Relaxed structures from a DFT study of Mg in place of Al paired with O in place of N at the 180° domain wall on (11-20) in wurtzite AlN

They can include metastable forms and reference structures, such as a clean host or a free molecule. Learned potentials proposed many of the starting structures, and made any amorphous part.

The defect with the wall at one place (Al119MgN119O), relaxed in r2SCAN+rVV10:
240
Lattice="9.9454 0 0 0 10.7515 0 -0.0003 2.6871 23.3518" pbc="T T T"
N 2.797 2.965 0.817
Al 4.712 2.977 0.82
N 7.77 2.965 0.818
Al 9.684 2.977 0.82
N 0.311 4.739 0.817
Al 2.226 4.728 0.819
N 5.283 4.74 0.817
Al 7.198 4.728 0.82
N 2.797 8.341 0.817
N 7.77 8.341 0.818
Al 4.712 8.353 0.82
Al 9.684 8.353 0.82
N 0.311 10.116 0.816
Al 2.226 10.104 0.818
N 5.283 10.116 0.817
Al 7.198 10.104 0.82
N 2.808 0.273 2.346
Al 4.699 0.271 2.341
N 7.781 0.273 2.349
Al 9.671 0.271 2.338
N 0.322 2.056 2.349
Al 2.212 2.058 2.34
N 5.294 2.057 2.349
Al 7.185 2.058 2.341
N 2.808 5.648 2.348
Al 4.699 5.647 2.341
N 7.781 5.648 2.348
Al 9.671 5.646 2.34
N 0.322 7.431 2.346
Al 2.213 7.433 2.339
N 5.294 7.432 2.348
Al 7.185 7.433 2.34
N 2.804 2.955 3.897
Al 4.701 2.957 3.897
N 7.777 2.956 3.897
Al 9.674 2.957 3.897
N 0.318 4.747 3.895
Al 2.216 4.747 3.896
N 5.29 4.749 3.897
Al 7.188 4.747 3.897
N 2.805 8.331 3.895
Al 4.702 8.332 3.897
N 7.777 8.332 3.897
Al 9.674 8.331 3.892
N 0.318 10.123 3.893
Al 2.217 10.123 3.893
N 5.291 10.124 3.897
Al 7.188 10.123 3.897
N 0.318 2.058 5.45
Al 2.217 2.061 5.447
N 5.29 2.061 5.449
Al 7.188 2.063 5.447
N 2.804 5.643 5.447
Al 4.703 5.643 5.448
N 7.777 5.644 5.449
Al 9.675 5.64 5.443
N 0.319 7.432 5.442
Al 2.219 7.434 5.442
N 5.291 7.436 5.45
Al 7.188 7.435 5.445
N 2.806 11.02 5.444
Al 4.704 11.022 5.446
Al 9.674 11.021 5.434
N 7.777 11.021 5.451
N 2.801 2.954 7
Al 4.7 2.957 7
N 7.778 2.954 7
Al 9.674 2.955 7
N 0.318 4.745 6.997
Al 2.217 4.746 6.997
N 5.29 4.749 7.002
Al 7.187 4.749 6.999
N 2.807 8.332 6.995
Al 4.705 8.334 6.998
N 7.776 8.335 6.997
Al 9.671 8.329 6.981
N 0.32 10.12 6.988
Al 2.22 10.12 6.986
N 5.292 10.128 7.003
Al 7.188 10.124 6.999
N 5.291 2.053 8.549
N 2.81 5.648 8.545
Al 9.668 5.647 8.544
N 7.779 5.66 8.546
N 0.326 7.434 8.528
Al 2.217 7.428 8.543
N 2.796 11.022 8.541
Al 9.672 11.034 8.501
N 0.32 2.047 8.564
Al 2.215 2.066 8.562
Al 7.181 2.063 8.557
Al 4.699 5.648 8.557
N 5.295 7.439 8.555
Al 7.186 7.443 8.554
Al 4.694 11.027 8.553
N 7.799 11.017 8.565
O 0.368 10.04 9.94
N 2.802 2.971 10.078
Al 4.717 2.982 10.086
N 7.744 2.978 10.065
Al 9.665 3.009 10.087
Al 2.225 4.732 10.079
Al 7.191 4.74 10.077
N 0.31 4.767 10.068
N 5.279 4.751 10.084
N 2.774 8.332 10.079
Al 4.7 8.347 10.084
Al 9.696 8.304 10.057
N 7.802 8.365 10.075
Al 2.306 10.111 10.086
N 5.271 10.115 10.083
Al 7.173 10.112 10.089
Al 2.889 2.03 11.715
N 4.818 2.064 11.717
Al 7.873 2.069 11.726
N 9.748 2.177 11.711
Al 0.411 5.667 11.726
N 2.324 5.65 11.715
Al 5.383 5.67 11.726
N 7.303 5.666 11.711
Al 2.888 7.413 11.732
N 4.803 7.433 11.713
Al 7.876 7.43 11.729
N 9.801 7.45 11.708
Mg 0.344 11.044 11.741
N 2.405 11.002 11.67
Al 5.368 11.047 11.733
N 7.312 11.032 11.716
Al 0.416 2.974 13.241
N 2.314 2.958 13.245
Al 2.907 4.743 13.247
N 4.797 4.753 13.249
Al 7.883 4.753 13.249
N 7.272 8.327 13.249
Al 2.902 10.123 13.232
Al 5.389 2.965 13.251
N 7.273 2.973 13.258
N 9.773 4.771 13.26
Al 0.418 8.333 13.28
N 2.314 8.329 13.255
Al 5.387 8.335 13.251
N 4.803 10.12 13.258
Al 7.877 10.116 13.272
N 9.726 10.052 13.359
Al 2.896 2.058 14.8
N 4.794 2.065 14.802
Al 7.875 2.064 14.802
N 9.773 2.063 14.801
Al 0.421 5.641 14.816
N 2.319 5.64 14.803
Al 5.389 5.646 14.806
N 7.285 5.645 14.803
Al 2.903 7.434 14.808
N 4.799 7.437 14.804
Al 7.878 7.435 14.806
N 9.773 7.417 14.82
Al 0.407 11.009 14.812
N 2.313 11.018 14.795
Al 5.383 11.025 14.81
N 7.273 11.029 14.813
Al 2.898 10.126 16.349
Al 0.415 2.951 16.353
N 2.313 2.955 16.355
Al 5.389 2.956 16.352
N 7.286 2.958 16.357
Al 2.904 4.746 16.354
N 4.801 4.748 16.355
Al 7.876 4.748 16.354
N 9.774 4.742 16.361
Al 0.412 8.334 16.359
N 2.312 8.332 16.356
Al 5.389 8.335 16.354
N 7.287 8.336 16.355
N 4.796 10.124 16.358
Al 7.878 10.13 16.356
N 9.773 10.126 16.381
Al 2.904 2.061 17.904
N 4.801 2.061 17.907
Al 7.876 2.061 17.906
N 9.774 2.061 17.911
Al 0.417 5.643 17.907
N 2.316 5.645 17.907
Al 5.391 5.645 17.905
N 7.288 5.646 17.907
Al 2.903 7.437 17.905
N 4.801 7.436 17.906
Al 7.877 7.438 17.905
N 9.774 7.434 17.912
Al 0.418 11.021 17.916
N 2.316 11.021 17.908
Al 5.388 11.02 17.906
N 7.285 11.022 17.911
Al 0.419 2.958 19.455
N 2.317 2.957 19.459
Al 5.392 2.957 19.454
N 7.289 2.957 19.46
Al 2.906 4.748 19.454
N 4.803 4.749 19.459
Al 7.878 4.749 19.454
N 9.776 4.749 19.461
Al 0.419 8.333 19.457
N 2.317 8.332 19.459
Al 5.392 8.333 19.454
N 7.289 8.333 19.459
Al 2.906 10.124 19.454
N 4.803 10.124 19.46
Al 7.878 10.124 19.456
N 9.776 10.124 19.467
Al 0.424 5.647 21.011
N 2.314 5.648 21.008
Al 5.397 5.647 21.01
N 7.287 5.649 21.008
Al 2.91 7.434 21.01
N 4.801 7.432 21.008
Al 7.883 7.434 21.01
N 9.773 7.432 21.01
Al 0.424 11.023 21.014
N 2.315 11.024 21.008
Al 5.396 11.023 21.011
N 7.286 11.025 21.01
Al 2.91 12.81 21.009
N 4.801 12.808 21.008
Al 7.883 12.81 21.01
N 9.773 12.808 21.009
Al 0.412 2.977 22.531
N 2.327 2.965 22.538
Al 5.384 2.977 22.531
N 7.299 2.965 22.54
Al 2.898 4.728 22.531
N 4.813 4.74 22.539
Al 7.87 4.728 22.531
N 9.786 4.74 22.54
N 2.327 8.34 22.539
N 7.299 8.34 22.539
Al 0.411 8.352 22.532
Al 5.384 8.352 22.531
Al 2.898 10.104 22.531
N 4.813 10.115 22.539
Al 7.87 10.104 22.532
N 9.785 10.115 22.541

The defect with the wall at one place (Al119MgN119O), relaxed in r2SCAN+rVV10:
240
Lattice="9.9454 0 0 0 10.7515 0 -0.0003 2.6871 23.3518" pbc="T T T"
N 2.805 2.965 0.819
Al 4.72 2.977 0.821
N 7.777 2.965 0.82
Al 9.692 2.977 0.822
N 0.318 4.74 0.819
Al 2.233 4.728 0.821
N 5.291 4.741 0.819
Al 7.205 4.728 0.822
N 2.805 8.341 0.819
N 7.777 8.341 0.82
Al 4.72 8.353 0.821
Al 9.691 8.353 0.822
N 0.318 10.116 0.818
Al 2.233 10.104 0.82
N 5.291 10.116 0.818
Al 7.205 10.104 0.822
N 2.815 0.273 2.348
Al 4.705 0.272 2.341
Al 9.677 0.272 2.34
Al 2.219 2.059 2.342
Al 7.191 2.058 2.344
N 2.815 5.649 2.35
Al 4.705 5.647 2.342
Al 9.677 5.646 2.342
N 0.328 7.432 2.349
Al 2.219 7.433 2.341
N 5.301 7.433 2.35
Al 7.191 7.434 2.342
N 7.787 0.273 2.351
N 0.328 2.056 2.35
N 5.301 2.057 2.35
N 7.787 5.648 2.351
N 2.809 2.956 3.898
Al 4.707 2.958 3.898
N 7.782 2.956 3.901
Al 9.68 2.957 3.898
N 0.324 4.748 3.897
Al 2.221 4.748 3.897
N 5.296 4.749 3.899
Al 7.193 4.747 3.899
N 2.81 8.332 3.897
Al 4.707 8.333 3.897
N 7.782 8.332 3.899
Al 9.679 8.331 3.894
N 0.323 10.123 3.895
Al 2.222 10.123 3.894
N 5.296 10.125 3.898
Al 7.193 10.123 3.899
Al 2.221 2.062 5.446
N 2.809 5.645 5.449
Al 4.707 5.643 5.449
Al 9.679 5.641 5.445
N 0.323 7.434 5.445
Al 2.222 7.435 5.444
N 5.295 7.436 5.45
Al 7.191 7.434 5.446
N 2.81 11.022 5.445
Al 4.709 11.022 5.444
Al 9.677 11.022 5.436
N 0.323 2.059 5.451
N 5.296 2.062 5.45
Al 7.193 2.062 5.451
N 7.782 5.643 5.451
N 7.781 11.02 5.454
N 2.808 2.957 6.999
Al 4.708 2.957 7.002
N 7.783 2.954 7.006
Al 9.679 2.956 7.002
N 0.323 4.746 6.998
Al 2.222 4.749 7
N 5.295 4.748 7.001
Al 7.192 4.748 7.004
N 2.808 8.335 6.997
Al 4.708 8.333 6.999
N 7.779 8.333 6.999
Al 9.673 8.33 6.986
N 0.322 10.121 6.99
Al 2.222 10.123 6.986
N 5.294 10.127 7
Al 7.19 10.123 7.004
N 2.81 5.647 8.549
Al 9.673 5.648 8.541
N 0.322 7.444 8.537
Al 2.221 7.43 8.541
N 2.795 11.024 8.541
Al 4.701 11.027 8.544
Al 9.669 11.036 8.499
N 0.321 2.051 8.563
Al 2.222 2.073 8.555
N 5.297 2.059 8.552
Al 7.195 2.062 8.563
Al 4.708 5.644 8.553
N 7.777 5.65 8.552
N 5.292 7.44 8.553
Al 7.188 7.44 8.551
N 7.793 11.008 8.57
O 0.387 10.045 9.961
N 2.825 2.973 10.089
Al 4.709 2.966 10.111
N 7.776 2.965 10.105
Al 9.67 2.988 10.12
N 0.323 4.778 10.086
Al 2.213 4.752 10.109
N 5.3 4.753 10.104
Al 7.19 4.751 10.116
N 2.796 8.33 10.099
Al 4.696 8.328 10.108
Al 9.667 8.286 10.091
N 7.796 8.351 10.101
Al 2.285 10.115 10.085
N 5.26 10.118 10.092
Al 7.157 10.13 10.136
Al 7.204 2.024 11.643
Al 2.224 2.079 11.632
N 5.268 2.062 11.64
N 0.355 2.184 11.62
N 2.798 5.654 11.638
Al 4.717 5.668 11.636
N 7.778 5.662 11.636
Al 9.693 5.671 11.636
Al 2.23 7.416 11.645
N 5.284 7.436 11.631
Al 7.202 7.425 11.644
N 0.315 7.453 11.63
N 2.75 11.027 11.625
Al 4.717 11.045 11.643
N 7.688 11.004 11.654
Mg 9.768 11.05 11.655
Al 0.428 2.996 13.274
N 2.355 2.971 13.286
Al 5.385 2.982 13.278
N 7.3 2.97 13.269
Al 2.91 4.733 13.285
Al 7.879 4.731 13.279
N 4.823 4.752 13.27
N 9.795 4.763 13.278
Al 0.413 8.341 13.311
N 2.333 8.329 13.275
N 7.291 8.334 13.278
Al 5.382 8.36 13.279
Al 2.874 10.106 13.282
N 4.786 10.12 13.271
Al 7.895 10.101 13.276
N 9.773 10.053 13.373
Al 2.92 2.058 14.808
N 4.81 2.059 14.807
Al 7.89 2.055 14.794
N 9.782 2.062 14.802
Al 0.433 5.641 14.815
N 2.325 5.648 14.812
N 7.293 5.646 14.808
Al 5.406 5.65 14.802
Al 2.918 7.433 14.808
N 4.807 7.435 14.806
Al 7.889 7.433 14.803
N 9.778 7.411 14.826
Al 0.421 11.014 14.819
N 2.318 11.028 14.813
Al 5.401 11.023 14.797
N 7.286 11.024 14.807
Al 0.428 2.952 16.358
N 2.326 2.956 16.362
Al 5.404 2.956 16.356
N 7.301 2.955 16.355
Al 2.916 4.746 16.36
N 4.814 4.749 16.355
Al 7.888 4.745 16.357
N 9.786 4.742 16.364
Al 0.423 8.335 16.363
N 2.323 8.333 16.358
Al 5.402 8.335 16.357
N 7.298 8.332 16.358
Al 2.912 10.125 16.359
N 4.81 10.125 16.355
Al 7.887 10.127 16.356
N 9.783 10.126 16.385
Al 2.915 2.061 17.91
N 4.813 2.061 17.908
Al 7.887 2.06 17.906
Al 0.428 5.643 17.91
N 2.326 5.645 17.91
Al 5.401 5.644 17.906
N 7.299 5.644 17.909
Al 2.913 7.438 17.907
N 4.812 7.436 17.908
Al 7.887 7.437 17.907
N 9.785 7.434 17.915
Al 0.428 11.02 17.92
N 2.327 11.022 17.914
Al 5.4 11.02 17.906
N 7.296 11.021 17.911
N 9.785 12.811 17.913
Al 0.429 2.958 19.458
N 2.327 2.957 19.463
Al 5.403 2.957 19.456
N 7.3 2.956 19.461
Al 2.916 4.748 19.457
N 4.814 4.749 19.46
Al 7.889 4.748 19.456
N 9.786 4.748 19.464
Al 0.429 8.333 19.459
N 2.327 8.332 19.462
Al 5.402 8.333 19.456
N 7.299 8.332 19.462
Al 2.916 10.123 19.458
N 4.813 10.124 19.461
Al 7.888 10.124 19.457
N 9.785 10.124 19.471
Al 0.433 5.647 21.013
N 2.323 5.649 21.01
Al 5.406 5.647 21.012
N 7.296 5.648 21.01
Al 2.919 7.434 21.012
N 4.81 7.432 21.009
Al 7.892 7.434 21.012
N 9.782 7.431 21.012
Al 0.433 11.023 21.017
N 2.324 11.024 21.012
Al 5.406 11.022 21.012
N 7.296 11.024 21.011
Al 2.92 12.81 21.012
N 4.81 12.808 21.009
Al 7.892 12.809 21.012
N 9.782 12.808 21.011
Al 0.42 2.977 22.533
N 2.335 2.965 22.541
Al 5.393 2.977 22.532
N 7.308 2.964 22.541
Al 2.906 4.728 22.533
N 4.821 4.74 22.54
Al 7.879 4.728 22.533
N 9.794 4.74 22.542
N 2.335 8.34 22.541
N 7.307 8.34 22.541
Al 0.419 8.352 22.534
Al 5.393 8.352 22.533
Al 2.907 10.103 22.533
N 4.821 10.116 22.541
Al 7.878 10.104 22.533
N 9.793 10.115 22.544

The defect with the wall at one place (Al119MgN119O), relaxed in r2SCAN+rVV10:
240
Lattice="9.9454 0 0 0 10.7515 0 -0.0003 2.6871 23.3518" pbc="T T T"
N 2.804 2.965 0.819
Al 4.72 2.977 0.822
N 7.777 2.965 0.82
Al 9.692 2.977 0.823
N 0.318 4.74 0.819
Al 2.233 4.728 0.822
N 5.291 4.741 0.819
Al 7.205 4.728 0.822
N 2.805 8.341 0.82
N 7.777 8.341 0.82
Al 4.72 8.353 0.822
Al 9.692 8.353 0.822
N 0.318 10.116 0.819
Al 2.233 10.104 0.821
N 5.291 10.117 0.819
Al 7.205 10.104 0.822
N 2.814 0.273 2.349
Al 4.705 0.272 2.342
Al 9.677 0.271 2.341
Al 2.219 2.058 2.343
Al 7.191 2.058 2.344
Al 4.705 5.647 2.343
Al 9.677 5.646 2.342
N 0.328 7.432 2.349
Al 2.219 7.433 2.342
Al 7.191 7.433 2.343
N 7.787 0.272 2.352
N 0.328 2.056 2.351
N 5.301 2.057 2.351
N 2.814 5.648 2.35
N 7.787 5.648 2.351
N 5.301 7.433 2.351
N 2.809 2.956 3.899
Al 4.707 2.958 3.899
N 7.782 2.955 3.901
Al 9.679 2.957 3.9
N 0.323 4.747 3.898
Al 2.221 4.747 3.898
N 5.295 4.749 3.899
Al 7.193 4.747 3.899
N 2.809 8.332 3.898
Al 4.707 8.332 3.899
N 7.781 8.331 3.899
Al 9.679 8.331 3.895
N 0.323 10.123 3.897
Al 2.221 10.123 3.896
N 5.295 10.124 3.899
Al 7.192 10.123 3.899
Al 2.22 2.062 5.449
N 2.808 5.644 5.45
Al 4.706 5.643 5.449
Al 9.678 5.641 5.447
N 0.322 7.433 5.446
Al 2.221 7.434 5.445
Al 7.19 7.434 5.447
N 2.809 11.021 5.447
Al 4.707 11.022 5.446
Al 9.677 11.021 5.439
N 0.322 2.059 5.453
N 5.295 2.061 5.451
Al 7.192 2.062 5.451
N 7.781 5.643 5.452
N 5.294 7.436 5.451
N 7.78 11.02 5.453
N 2.807 2.955 7.002
Al 4.707 2.956 7.003
N 7.782 2.954 7.007
Al 9.678 2.956 7.004
N 0.322 4.746 7
Al 2.221 4.748 7.001
N 5.294 4.747 7.002
Al 7.191 4.748 7.004
N 2.807 8.334 6.999
Al 4.706 8.333 7
N 7.777 8.333 6.999
Al 9.672 8.329 6.987
N 0.321 10.12 6.994
Al 2.22 10.122 6.99
N 5.292 10.127 7.002
Al 7.189 10.123 7.002
N 2.809 5.647 8.549
Al 9.673 5.647 8.545
N 0.32 7.443 8.539
Al 2.219 7.431 8.545
N 2.789 11.022 8.546
Al 4.696 11.025 8.547
Al 9.671 11.033 8.506
N 0.319 2.05 8.566
Al 2.22 2.072 8.56
N 5.296 2.056 8.553
Al 7.194 2.063 8.565
Al 4.707 5.643 8.555
N 7.777 5.652 8.551
N 5.291 7.439 8.553
Al 7.188 7.441 8.552
N 7.793 11.009 8.566
O 0.38 10.053 9.976
N 2.817 2.966 10.095
Al 4.706 2.964 10.107
N 7.774 2.964 10.106
Al 9.676 2.983 10.121
N 0.319 4.779 10.092
Al 2.216 4.752 10.105
N 5.294 4.756 10.105
Al 7.191 4.753 10.108
N 2.788 8.326 10.103
Al 4.694 8.324 10.106
N 7.792 8.349 10.101
Al 9.67 8.286 10.091
Al 2.285 10.119 10.096
N 5.249 10.119 10.094
Al 7.147 10.131 10.118
N 0.364 2.181 11.646
N 5.3 7.437 11.65
N 7.671 11.015 11.644
Al 2.211 2.087 11.668
N 5.277 2.069 11.657
Al 7.177 2.051 11.665
N 2.808 5.65 11.656
Al 4.702 5.649 11.665
N 7.787 5.656 11.655
Al 9.677 5.653 11.666
Al 2.215 7.433 11.675
Al 7.191 7.44 11.669
N 0.321 7.456 11.651
N 2.776 11.022 11.651
Al 4.699 11.029 11.673
Mg 9.685 11.043 11.697
N 2.812 2.976 13.2
Al 4.719 2.986 13.192
N 7.771 2.966 13.189
Al 9.694 2.993 13.181
Al 2.225 4.733 13.193
Al 7.206 4.73 13.188
N 0.31 4.768 13.201
N 5.291 4.75 13.189
N 2.817 8.327 13.188
Al 4.721 8.349 13.192
N 7.76 8.335 13.199
Al 9.682 8.349 13.215
Al 2.223 10.09 13.212
N 5.26 10.117 13.203
Al 7.187 10.107 13.182
N 0.355 10.046 13.286
Al 2.912 2.049 14.834
Al 7.88 2.037 14.824
N 4.827 2.061 14.826
N 9.796 2.052 14.82
N 7.303 5.646 14.828
Al 0.417 5.666 14.842
N 2.335 5.654 14.83
Al 5.391 5.663 14.832
Al 2.909 7.416 14.832
N 4.825 7.428 14.829
Al 7.867 7.411 14.837
N 9.776 7.414 14.842
Al 0.43 11.032 14.843
N 2.356 11.041 14.837
Al 5.382 11.043 14.835
N 7.298 11.026 14.824
Al 0.432 2.955 16.35
N 2.324 2.964 16.362
Al 5.41 2.96 16.353
N 7.3 2.957 16.357
Al 2.919 4.747 16.355
N 4.81 4.745 16.36
Al 7.893 4.743 16.353
N 9.783 4.74 16.364
Al 0.429 8.339 16.351
N 2.322 8.339 16.356
Al 5.406 8.337 16.356
N 7.294 8.337 16.363
Al 2.922 10.126 16.357
N 4.811 10.121 16.365
Al 7.891 10.124 16.351
N 9.781 10.124 16.376
Al 2.916 2.062 17.909
N 4.815 2.062 17.908
Al 7.891 2.06 17.908
N 9.788 2.061 17.91
Al 0.43 5.645 17.91
N 2.328 5.646 17.909
Al 5.403 5.646 17.909
N 7.301 5.644 17.908
Al 2.914 7.438 17.908
N 4.812 7.437 17.909
Al 7.89 7.437 17.91
N 9.788 7.437 17.91
Al 0.43 11.021 17.917
N 2.328 11.022 17.914
Al 5.404 11.022 17.912
N 7.3 11.021 17.91
Al 0.431 2.958 19.456
N 2.329 2.958 19.462
Al 5.403 2.957 19.456
N 7.301 2.957 19.461
Al 2.917 4.749 19.456
N 4.815 4.749 19.461
Al 7.889 4.748 19.456
N 9.787 4.749 19.463
Al 0.43 8.333 19.457
N 2.328 8.333 19.461
Al 5.403 8.333 19.456
N 7.3 8.332 19.462
Al 2.917 10.125 19.459
N 4.815 10.125 19.463
Al 7.889 10.124 19.457
N 9.787 10.124 19.467
Al 0.434 5.647 21.013
N 2.324 5.649 21.01
Al 5.406 5.647 21.012
N 7.297 5.648 21.01
Al 2.92 7.434 21.012
N 4.81 7.432 21.01
Al 7.893 7.434 21.013
N 9.783 7.432 21.011
Al 0.434 11.023 21.015
N 2.324 11.025 21.012
Al 5.407 11.023 21.014
N 7.297 11.024 21.011
Al 2.92 12.81 21.012
N 4.811 12.808 21.01
Al 7.893 12.81 21.012
N 9.783 12.809 21.01
Al 0.42 2.977 22.533
N 2.335 2.965 22.541
Al 5.393 2.977 22.533
N 7.308 2.964 22.541
Al 2.907 4.728 22.533
N 4.822 4.74 22.541
Al 7.879 4.728 22.534
N 9.794 4.74 22.542
N 2.335 8.34 22.541
N 7.308 8.34 22.542
Al 0.42 8.352 22.534
Al 5.393 8.352 22.534
Al 2.907 10.104 22.534
N 4.822 10.116 22.542
Al 7.879 10.103 22.534
N 9.794 10.116 22.543

The defect with the wall at one place (Al119MgN119O), relaxed in r2SCAN+rVV10:
240
Lattice="9.9454 0 0 0 10.7515 0 -0.0003 2.6871 23.3518" pbc="T T T"
N 2.804 2.965 0.819
Al 4.719 2.977 0.822
N 7.777 2.965 0.82
Al 9.691 2.977 0.823
N 0.318 4.74 0.819
Al 2.233 4.728 0.822
N 5.29 4.74 0.819
Al 7.205 4.728 0.822
N 2.804 8.341 0.819
N 7.776 8.341 0.82
Al 4.719 8.353 0.822
Al 9.691 8.353 0.822
N 0.318 10.116 0.819
Al 2.233 10.104 0.821
N 5.29 10.117 0.819
Al 7.205 10.104 0.822
N 2.814 0.273 2.349
Al 4.705 0.272 2.342
Al 9.677 0.271 2.341
Al 2.218 2.058 2.343
Al 7.191 2.058 2.344
Al 4.704 5.647 2.343
Al 9.677 5.646 2.342
N 0.328 7.432 2.349
Al 2.218 7.433 2.342
Al 7.19 7.434 2.343
N 7.787 0.273 2.351
N 0.328 2.056 2.351
N 5.3 2.057 2.351
N 2.814 5.648 2.35
N 7.787 5.648 2.351
N 5.3 7.433 2.35
N 2.809 2.956 3.899
Al 4.707 2.958 3.899
N 7.782 2.955 3.901
Al 9.679 2.957 3.9
N 0.323 4.748 3.898
Al 2.221 4.747 3.898
N 5.295 4.749 3.899
Al 7.193 4.747 3.9
N 2.809 8.332 3.898
Al 4.707 8.333 3.899
N 7.782 8.332 3.899
Al 9.679 8.331 3.896
N 0.323 10.123 3.897
Al 2.221 10.123 3.896
N 5.295 10.125 3.898
Al 7.192 10.123 3.899
Al 2.221 2.062 5.448
N 2.809 5.644 5.45
Al 4.707 5.643 5.45
Al 9.679 5.641 5.447
N 0.323 7.433 5.447
Al 2.222 7.435 5.446
Al 7.191 7.434 5.447
N 2.809 11.021 5.447
Al 4.708 11.022 5.446
Al 9.677 11.022 5.438
N 0.322 2.059 5.453
N 5.295 2.061 5.451
Al 7.193 2.062 5.452
N 7.781 5.643 5.452
N 5.294 7.436 5.451
N 7.781 11.02 5.453
N 2.808 2.956 7.001
Al 4.707 2.956 7.003
N 7.783 2.954 7.007
Al 9.679 2.956 7.005
N 0.323 4.746 7.001
Al 2.222 4.748 7.001
N 5.295 4.748 7.002
Al 7.192 4.748 7.004
N 2.808 8.334 6.999
Al 4.707 8.333 7.001
N 7.778 8.334 6.999
Al 9.673 8.329 6.987
N 0.322 10.121 6.994
Al 2.221 10.122 6.99
N 5.293 10.127 7.001
Al 7.19 10.123 7.003
N 2.81 5.647 8.55
Al 9.675 5.647 8.545
N 0.322 7.444 8.54
Al 2.221 7.431 8.545
N 2.791 11.023 8.546
Al 4.697 11.025 8.546
Al 9.672 11.033 8.505
N 0.32 2.05 8.566
Al 2.221 2.072 8.559
N 5.297 2.057 8.553
Al 7.195 2.063 8.565
Al 4.708 5.643 8.555
N 7.779 5.652 8.551
N 5.293 7.439 8.554
Al 7.189 7.441 8.552
N 7.794 11.01 8.566
O 0.382 10.052 9.975
N 2.819 2.967 10.094
Al 4.708 2.963 10.109
N 7.776 2.965 10.105
Al 9.678 2.983 10.123
N 0.321 4.78 10.092
Al 2.218 4.754 10.108
N 5.297 4.756 10.105
Al 7.194 4.755 10.111
N 2.791 8.327 10.103
Al 4.697 8.323 10.108
Al 9.672 8.285 10.093
N 7.794 8.351 10.101
Al 2.288 10.119 10.098
N 5.25 10.118 10.093
Al 7.149 10.132 10.12
N 0.363 2.184 11.649
N 7.668 11.013 11.647
Al 2.214 2.089 11.661
N 5.273 2.074 11.66
Al 7.181 2.054 11.661
N 2.806 5.646 11.659
Al 4.707 5.646 11.662
N 7.785 5.653 11.658
Al 9.682 5.652 11.663
Al 2.22 7.436 11.672
N 5.297 7.441 11.655
Al 7.196 7.444 11.666
N 0.321 7.463 11.655
N 2.774 11.018 11.654
Al 4.706 11.026 11.668
Mg 9.694 11.035 11.689
N 2.821 2.969 13.221
Al 4.705 2.966 13.223
N 7.785 2.964 13.207
Al 9.683 2.973 13.207
Al 2.215 4.749 13.223
Al 7.193 4.748 13.218
N 0.326 4.77 13.22
N 5.302 4.752 13.21
N 2.823 8.324 13.213
Al 4.705 8.332 13.223
N 7.781 8.334 13.216
Al 9.676 8.336 13.249
Al 2.213 10.111 13.245
N 5.279 10.118 13.219
Al 7.179 10.127 13.211
N 0.368 10.056 13.316
Al 2.228 2.043 14.739
Al 7.213 2.041 14.737
N 0.312 2.055 14.743
N 5.298 2.057 14.743
N 7.77 5.65 14.75
N 2.807 5.653 14.747
Al 4.72 5.665 14.742
Al 2.227 7.414 14.745
N 5.291 7.428 14.748
Al 7.204 7.415 14.744
Al 4.722 11.046 14.746
N 7.771 11.025 14.746
Al 9.695 11.029 14.75
Al 9.685 5.66 14.752
N 0.314 7.41 14.763
N 2.817 11.04 14.752
Al 0.414 2.973 16.381
N 2.33 2.966 16.378
Al 5.394 2.975 16.38
N 7.308 2.962 16.379
Al 2.905 4.727 16.381
N 4.821 4.739 16.378
Al 7.873 4.726 16.385
N 9.787 4.735 16.384
N 2.333 8.346 16.377
N 7.305 8.339 16.38
Al 0.415 8.357 16.384
Al 5.391 8.353 16.383
Al 2.906 10.109 16.382
N 4.822 10.117 16.382
Al 7.873 10.106 16.384
N 9.782 10.118 16.399
Al 2.917 2.06 17.903
Al 0.431 5.646 17.904
N 2.322 5.649 17.908
Al 5.403 5.647 17.904
N 7.294 5.649 17.912
Al 2.916 7.436 17.902
N 4.807 7.432 17.91
Al 7.892 7.434 17.905
N 9.782 7.432 17.912
Al 0.43 11.023 17.912
N 2.322 11.025 17.913
Al 5.404 11.023 17.907
N 7.292 11.025 17.914
N 4.808 12.809 17.909
Al 7.891 12.809 17.905
N 9.781 12.808 17.913
Al 0.429 2.958 19.458
N 2.327 2.956 19.46
Al 5.402 2.958 19.457
N 7.299 2.956 19.461
Al 2.915 4.748 19.457
N 4.813 4.75 19.46
Al 7.889 4.747 19.458
N 9.786 4.75 19.461
Al 0.429 8.333 19.459
N 2.327 8.332 19.46
Al 5.402 8.333 19.457
N 7.299 8.331 19.461
Al 2.915 10.124 19.459
N 4.812 10.125 19.462
Al 7.888 10.123 19.459
N 9.786 10.125 19.467
Al 0.432 5.647 21.012
N 2.323 5.649 21.009
Al 5.405 5.646 21.011
N 7.295 5.648 21.01
Al 2.918 7.434 21.011
N 4.809 7.432 21.009
Al 7.891 7.434 21.012
N 9.782 7.432 21.011
Al 0.432 11.023 21.015
N 2.323 11.025 21.011
Al 5.405 11.022 21.012
N 7.295 11.024 21.011
Al 2.918 12.81 21.011
N 4.809 12.808 21.009
Al 7.891 12.81 21.012
N 9.782 12.808 21.01
Al 0.419 2.977 22.533
N 2.334 2.965 22.54
Al 5.392 2.977 22.533
N 7.307 2.965 22.541
Al 2.905 4.728 22.533
N 4.821 4.74 22.541
Al 7.878 4.728 22.534
N 9.793 4.74 22.542
N 2.334 8.34 22.541
N 7.307 8.34 22.541
Al 0.419 8.352 22.534
Al 5.392 8.352 22.533
Al 2.906 10.104 22.533
N 4.821 10.116 22.541
Al 7.878 10.104 22.534
N 9.793 10.116 22.543
